Relaxed structures: Y8S7

One point defect at a time was put into Y8S7: S vacancy (site 3 of 3); Y vacancy (site 1 of 3); Y vacancy (site 3 of 3). The perfect cell has 30 atoms. Its lattice was held, and the atoms relaxed.

A neutral S vacancy (site 3 of 3) in Y8S7 (I4/mmm), 30-atom cell, relaxed in r2SCAN (our DFT code):
{"group": "C2/m", "cell": {"a": 11.005, "b": 11.005, "c": 11.005, "beta": 90.0}, "sites": [["S", "2b", 0, 0.5, 0], ["S", "2c", 0, 0, 0.5], ["S", "2d", 0, 0.5, 0.5], ["S", "4e", 0.25, 0.25, 0], ["S", "4f", 0.25, 0.25, 0.5], ["S", "4i", 0.2499, 0, 0.2497], ["S", "8j", 0.0002, 0.2503, 0.2503], ["Y", "4g", 0, 0.2514, 0], ["Y", "4h", 0, 0.2477, 0.5], ["Y", "4i", 0.0006, 0, 0.7498], ["Y", "4i", 0.0016, 0.5, 0.7509], ["Y", "4i", 0.2489, 0, 0.4977], ["Y", "4i", 0.2497, 0.5, 0.0015], ["Y", "8j", 0.2498, 0.2523, 0.7507]]}

A neutral S vacancy (site 3 of 3) in Y8S7 (I4/mmm), 30-atom cell, relaxed in PBEsol (our DFT code):
{"group": "C2/m", "cell": {"a": 10.874, "b": 10.874, "c": 10.874, "beta": 90.0}, "sites": [["S", "2b", 0, 0.5, 0], ["S", "2c", 0, 0, 0.5], ["S", "2d", 0, 0.5, 0.5], ["S", "4e", 0.25, 0.25, 0], ["S", "4f", 0.25, 0.25, 0.5], ["S", "4i", 0.2497, 0, 0.2491], ["S", "8j", 0.0002, 0.2497, 0.7499], ["Y", "4g", 0, 0.2529, 0], ["Y", "4h", 0, 0.2485, 0.5], ["Y", "4i", 0.001, 0, 0.2512], ["Y", "4i", 0.0031, 0.5, 0.7507], ["Y", "4i", 0.2481, 0.5, 0.0002], ["Y", "4i", 0.2494, 0, 0.4958], ["Y", "8j", 0.2497, 0.247, 0.2494]]}

A neutral S vacancy (site 3 of 3) in Y8S7 (I4/mmm), 30-atom cell, relaxed in vdW-DF2 (VASP):
{"group": "C2/m", "cell": {"a": 11.237, "b": 11.237, "c": 11.237, "beta": 90.0}, "sites": [["S", "2b", 0, 0.5, 0], ["S", "2c", 0, 0, 0.5], ["S", "2d", 0, 0.5, 0.5], ["S", "4e", 0.25, 0.25, 0], ["S", "4f", 0.25, 0.25, 0.5], ["S", "4i", 0.2493, 0.5, 0.7497], ["S", "8j", 0.0012, 0.2507, 0.2504], ["Y", "4g", 0, 0.2475, 0], ["Y", "4h", 0, 0.2477, 0.5], ["Y", "4i", 0.003, 0.5, 0.2487], ["Y", "4i", 0.0041, 0, 0.7539], ["Y", "4i", 0.2453, 0, 0.9949], ["Y", "4i", 0.249, 0, 0.5021], ["Y", "8j", 0.2488, 0.2489, 0.7509]]}

A neutral Y vacancy (site 1 of 3) in Y8S7 (I4/mmm), 30-atom cell, relaxed in r2SCAN (our DFT code):
{"group": "P-4m2", "cell": {"a": 7.782, "c": 11.005}, "sites": [["S", "2e", 0, 0, 0.2483], ["S", "2f", 0.5, 0.5, 0.2474], ["S", "2g", 0, 0.5, 0.2481], ["S", "4h", 0.25, 0.25, 0], ["S", "4i", 0.2502, 0.2502, 0.5], ["Y", "1a", 0, 0, 0], ["Y", "1c", 0.5, 0.5, 0.5], ["Y", "1d", 0, 0, 0.5], ["Y", "2g", 0, 0.5, 0.0013], ["Y", "2g", 0, 0.5, 0.4959], ["Y", "8l", 0.249, 0.254, 0.2495]]}

A neutral Y vacancy (site 1 of 3) in Y8S7 (I4/mmm), 30-atom cell, relaxed in PBEsol (our DFT code):
{"group": "P-4m2", "cell": {"a": 7.689, "c": 10.874}, "sites": [["S", "2e", 0, 0, 0.2484], ["S", "2f", 0.5, 0.5, 0.2457], ["S", "2g", 0, 0.5, 0.248], ["S", "4h", 0.2517, 0.2517, 0], ["S", "4i", 0.2503, 0.2503, 0.5], ["Y", "1a", 0, 0, 0], ["Y", "1c", 0.5, 0.5, 0.5], ["Y", "1d", 0, 0, 0.5], ["Y", "2g", 0, 0.5, 0.0019], ["Y", "2g", 0, 0.5, 0.495], ["Y", "8l", 0.2482, 0.2546, 0.2495]]}

A neutral Y vacancy (site 1 of 3) in Y8S7 (I4/mmm), 30-atom cell, relaxed in vdW-DF2 (VASP):
{"group": "P-4m2", "cell": {"a": 7.946, "c": 11.237}, "sites": [["S", "2e", 0, 0, 0.2484], ["S", "2f", 0.5, 0.5, 0.2487], ["S", "2g", 0, 0.5, 0.2489], ["S", "4h", 0.249, 0.249, 0], ["S", "4i", 0.2502, 0.2502, 0.5], ["Y", "1a", 0, 0, 0], ["Y", "1c", 0.5, 0.5, 0.5], ["Y", "1d", 0, 0, 0.5], ["Y", "2g", 0, 0.5, 0.501], ["Y", "2g", 0, 0.5, 0.9982], ["Y", "8l", 0.2512, 0.2531, 0.7516]]}

A neutral Y vacancy (site 3 of 3) in Y8S7 (I4/mmm), 30-atom cell, relaxed in r2SCAN (our DFT code):
{"group": "Amm2", "cell": {"a": 11.005, "b": 11.005, "c": 11.005}, "sites": [["S", "2a", 0, 0, 0.9996], ["S", "2b", 0.5, 0, 0.4968], ["S", "4c", 0.2503, 0, 0.2511], ["S", "4c", 0.253, 0, 0.7516], ["S", "4d", 0, 0.25, 0.7505], ["S", "4e", 0.5, 0.2474, 0.7531], ["S", "8f", 0.2502, 0.2499, 0.4995], ["Y", "2a", 0, 0, 0.2488], ["Y", "2a", 0, 0, 0.7491], ["Y", "2b", 0.5, 0, 0.2439], ["Y", "4c", 0.2497, 0, 0.0001], ["Y", "4c", 0.2535, 0, 0.5014], ["Y", "4d", 0, 0.248, 0.0002], ["Y", "4e", 0.5, 0.2471, 0.5023], ["Y", "8f", 0.2525, 0.2479, 0.7494]]}

A neutral Y vacancy (site 3 of 3) in Y8S7 (I4/mmm), 30-atom cell, relaxed in PBEsol (our DFT code):
{"group": "Amm2", "cell": {"a": 10.874, "b": 10.874, "c": 10.874}, "sites": [["S", "2a", 0, 0, 0.9994], ["S", "2b", 0.5, 0, 0.4994], ["S", "4c", 0.2507, 0, 0.2507], ["S", "4c", 0.2549, 0, 0.7509], ["S", "4d", 0, 0.2498, 0.7502], ["S", "4e", 0.5, 0.2464, 0.752], ["S", "8f", 0.25, 0.2498, 0.4998], ["Y", "2a", 0, 0, 0.2474], ["Y", "2a", 0, 0, 0.7511], ["Y", "2b", 0.5, 0, 0.2474], ["Y", "4c", 0.2477, 0, 0.9994], ["Y", "4c", 0.2545, 0, 0.5011], ["Y", "4d", 0, 0.2469, 0.9999], ["Y", "4e", 0.5, 0.2465, 0.5012], ["Y", "8f", 0.2516, 0.2481, 0.7499]]}

A neutral Y vacancy (site 3 of 3) in Y8S7 (I4/mmm), 30-atom cell, relaxed in vdW-DF2 (VASP):
{"group": "Amm2", "cell": {"a": 11.237, "b": 11.237, "c": 11.237}, "sites": [["S", "2a", 0, 0, 0.0001], ["S", "2b", 0.5, 0, 0.4937], ["S", "4c", 0.2501, 0, 0.2512], ["S", "4c", 0.2526, 0, 0.7525], ["S", "4d", 0, 0.2498, 0.2512], ["S", "4e", 0.5, 0.2481, 0.7535], ["S", "8f", 0.2503, 0.2498, 0.9994], ["Y", "2a", 0, 0, 0.254], ["Y", "2a", 0, 0, 0.7434], ["Y", "2b", 0.5, 0, 0.2386], ["Y", "4c", 0.2513, 0, 0.5024], ["Y", "4c", 0.254, 0, 0.0001], ["Y", "4d", 0, 0.2476, 0.5008], ["Y", "4e", 0.5, 0.2483, 0.503], ["Y", "8f", 0.2531, 0.2469, 0.7493]]}
